Relaxed structures: F-43m ZnSe(110) on Pnma LaCrO3(100)

2 cells of ZnSe(110) on 1 of LaCrO3(100), with [001] along [001]; the film is strained by −2.3% and −3.0% in the plane and +2.0% along its normal. The learned potential PET-MAD placed the film on the substrate, for up to three pairs of terminations. DFT then relaxed up to 6 Å on each side of the interface, with the rest of the substrate held and the rest of the film rigid, and the same atoms of each slab alone.

The interface (14 Cr, 14 La, 42 O, 20 Se and 20 Zn atoms), relaxed in r2SCAN+rVV10:
110
Lattice="5.5128 0 0 0 7.74 0 0 0 51.84" pbc="T T F"
O 3.784 0.079 6.554
O 3.779 3.79 6.552
O 0.411 1.936 7.389
La 2.916 5.806 7.411
Cr 5.374 0.075 7.59
La 2.815 1.937 7.618
Cr 5.372 3.796 7.589
O 5.368 5.802 7.572
O 1.535 4.082 8.67
O 1.533 7.529 8.667
O 4.346 0.261 9.183
O 4.344 3.605 9.183
La 0.088 5.804 10.118
Cr 2.759 0.011 10.275
O 2.404 1.934 10.271
Cr 2.759 3.859 10.276
O 3.11 5.805 10.252
La 0 1.935 10.465
O 1.263 4.156 11.53
O 1.264 7.452 11.53
O 4.004 0.288 11.813
O 4.004 3.582 11.813
La 2.73 5.805 12.938
Cr 0 0 13.049
O 0.384 1.935 13.006
Cr 0 3.87 13.049
O 5.129 5.805 13.092
La 2.783 1.935 13.16
O 1.509 4.158 14.285
O 1.509 7.452 14.285
O 4.266 0.288 14.548
O 4.266 3.582 14.548
O 2.372 1.935 15.741
La 0.026 5.805 15.673
Cr 2.756 0 15.784
Cr 2.756 3.87 15.784
O 3.14 5.805 15.827
La 5.486 1.935 15.895
O 1.247 4.158 17.02
O 1.247 7.452 17.02
O 4.004 0.288 17.283
O 4.004 3.582 17.283
La 2.73 5.805 18.408
Cr 0 0 18.519
O 0.384 1.935 18.476
Cr 0 3.87 18.519
La 2.783 1.935 18.63
O 5.129 5.805 18.562
O 1.53 4.133 19.723
O 1.531 7.478 19.724
O 4.27 0.236 20.055
O 4.27 3.633 20.055
La 5.475 5.805 21.123
O 2.393 1.936 21.184
Cr 2.722 0.004 21.271
La 5.457 1.935 21.349
Cr 2.721 3.866 21.271
O 3.04 5.804 21.335
O 1.124 4.07 22.385
O 1.124 7.54 22.384
O 3.836 0.249 22.903
O 3.838 3.621 22.905
O 5.168 5.806 23.738
O 0.244 1.933 23.778
Cr 0.016 3.897 23.887
La 2.673 5.806 23.928
Cr 0.016 7.713 23.886
La 2.572 1.935 24.175
O 1.54 4.001 25.093
O 1.543 7.61 25.094
Se 4.521 1.94 26.635
Se 4.397 5.81 26.676
Zn 0.477 3.959 26.771
Zn 0.477 7.661 26.77
Zn 3.232 1.941 28.705
Se 1.767 0.012 28.79
Se 1.767 3.87 28.79
Zn 3.212 5.811 28.773
Zn 0.415 0.016 30.816
Se 4.487 1.94 30.8
Zn 0.415 3.866 30.816
Se 4.509 5.811 30.823
Se 1.743 0.005 32.849
Zn 3.171 1.94 32.849
Se 1.743 3.876 32.849
Zn 3.171 5.81 32.849
Zn 0.415 0.005 34.885
Se 4.499 1.94 34.885
Zn 0.415 3.876 34.885
Se 4.499 5.81 34.885
Se 1.743 0.005 36.921
Zn 3.171 1.94 36.921
Se 1.743 3.876 36.921
Zn 3.171 5.81 36.921
Zn 0.415 0.005 38.957
Se 4.499 1.94 38.957
Zn 0.415 3.876 38.957
Se 4.499 5.81 38.957
Se 1.721 0.01 41.015
Zn 3.156 1.946 40.959
Se 1.721 3.88 41.015
Zn 3.156 5.816 40.959
Se 4.507 1.949 42.983
Se 4.507 5.819 42.983
Zn 0.439 0.014 43.123
Zn 0.439 3.884 43.123
Zn 2.759 1.949 44.583
Zn 2.759 5.819 44.583
Se 1.602 0.013 45.249
Se 1.602 3.883 45.249

The strained slab of F-43m ZnSe(110) alone (20 Se and 20 Zn atoms), relaxed in r2SCAN+rVV10:
40
Lattice="5.5128 0 0 0 7.74 0 0 0 32" pbc="T T F"
Se 4.309 1.943 6.652
Se 4.309 5.814 6.651
Zn 5.467 0.008 7.316
Zn 5.467 3.878 7.316
Zn 3.15 1.943 8.782
Zn 3.15 5.812 8.78
Se 1.704 0.007 8.917
Se 1.703 3.877 8.918
Zn 0.357 0.005 10.945
Se 4.433 1.94 10.889
Zn 0.357 3.875 10.946
Se 4.433 5.81 10.889
Se 1.703 0.003 12.949
Zn 3.131 1.938 12.949
Se 1.703 3.873 12.949
Zn 3.131 5.808 12.949
Zn 0.374 0.003 14.985
Se 4.459 1.938 14.985
Zn 0.374 3.873 14.985
Se 4.459 5.808 14.985
Se 1.703 0.003 17.021
Zn 3.131 1.938 17.021
Se 1.703 3.873 17.021
Zn 3.131 5.808 17.021
Zn 0.374 0.003 19.057
Se 4.459 1.938 19.057
Zn 0.374 3.873 19.057
Se 4.459 5.808 19.057
Se 1.681 0.008 21.115
Zn 3.116 1.943 21.059
Se 1.681 3.878 21.115
Zn 3.116 5.813 21.059
Se 4.467 1.946 23.083
Se 4.467 5.816 23.083
Zn 0.399 0.011 23.222
Zn 0.399 3.881 23.222
Zn 2.718 1.946 24.683
Zn 2.718 5.816 24.683
Se 1.562 0.011 25.349
Se 1.562 3.881 25.349

The interface (14 Cr, 14 La, 42 O, 20 Se and 20 Zn atoms), relaxed in r2SCAN+rVV10:
110
Lattice="5.5128 0 0 0 7.74 0 0 0 53.76" pbc="T T F"
O 1.984 0.02 7.356
O 3.777 3.854 7.4
Cr 0.359 0.042 8.342
O 0.194 1.935 8.344
O 5.299 5.967 8.308
La 2.791 2.012 8.435
Cr 5.338 3.875 8.42
La 2.885 5.902 8.388
O 1.504 4.112 9.382
O 4.057 0.247 9.727
O 4.347 3.708 10.046
O 1.262 7.555 9.964
O 2.385 1.991 11.087
La 0.024 5.82 11.057
O 3.068 5.811 11.143
Cr 2.74 0.041 11.154
La 5.477 1.873 11.196
Cr 2.768 3.875 11.165
O 1.236 4.157 12.347
O 1.303 7.46 12.497
O 4.004 0.288 12.658
O 4.004 3.582 12.658
La 2.73 5.805 13.782
Cr 0 0 13.894
O 0.384 1.935 13.851
Cr 0 3.87 13.894
O 5.129 5.805 13.936
La 2.783 1.935 14.005
O 1.509 4.158 15.129
O 1.509 7.452 15.129
O 4.266 0.288 15.393
O 4.266 3.582 15.393
La 0.026 5.805 16.517
Cr 2.756 0 16.629
O 2.372 1.935 16.586
Cr 2.756 3.87 16.629
La 5.486 1.935 16.74
O 3.14 5.805 16.672
O 1.247 4.158 17.864
O 1.247 7.452 17.864
O 4.004 0.288 18.128
O 4.004 3.582 18.128
O 0.384 1.935 19.321
La 2.73 5.805 19.253
Cr 0 0 19.364
Cr 0 3.87 19.364
O 5.129 5.805 19.406
La 2.783 1.935 19.475
O 1.582 4.094 20.529
O 4.152 0.249 20.741
O 1.399 7.482 20.729
O 4.311 3.606 20.888
La 0.001 5.818 22.022
La 0.01 1.909 22.128
O 2.47 1.894 22.103
Cr 2.78 3.84 22.09
O 3.084 5.765 22.127
Cr 2.788 7.694 22.108
O 1.117 4.007 23.091
O 4.3 0.129 23.325
O 3.979 3.6 23.673
O 1.541 7.496 23.658
O 0.256 1.863 24.676
Cr 0.212 3.812 24.703
O 5.297 5.724 24.685
La 2.736 1.854 24.845
La 2.851 5.731 24.795
Cr 5.42 7.66 24.791
O 1.9 3.878 25.599
O 3.856 0.029 25.991
Se 0.755 1.988 27.729
Se 0.829 6.082 27.65
Zn 4.679 0.134 27.771
Zn 5.279 4.059 28.237
Se 3.462 0.179 29.843
Zn 1.983 2.067 29.798
Se 3.436 4.051 29.779
Zn 1.997 6.036 29.77
Zn 4.743 4.043 31.838
Se 0.704 5.955 31.836
Zn 4.81 0.166 31.861
Se 0.697 2.124 31.858
Se 3.454 0.162 33.882
Zn 2.026 2.097 33.882
Se 3.454 4.032 33.882
Zn 2.026 5.967 33.882
Zn 4.782 0.162 35.918
Se 0.697 2.097 35.918
Zn 4.782 4.032 35.918
Se 0.697 5.967 35.918
Se 3.454 0.162 37.954
Zn 2.026 2.097 37.954
Se 3.454 4.032 37.954
Zn 2.026 5.967 37.954
Zn 4.782 0.162 39.99
Se 0.697 2.097 39.99
Zn 4.782 4.032 39.99
Se 0.697 5.967 39.99
Se 3.476 0.167 42.047
Zn 2.041 2.103 41.992
Se 3.476 4.037 42.047
Zn 2.041 5.973 41.992
Se 0.689 2.106 44.016
Se 0.689 5.976 44.016
Zn 4.757 0.171 44.155
Zn 4.757 4.041 44.155
Zn 2.438 2.105 45.616
Zn 2.438 5.976 45.616
Se 3.594 0.17 46.281
Se 3.594 4.04 46.281
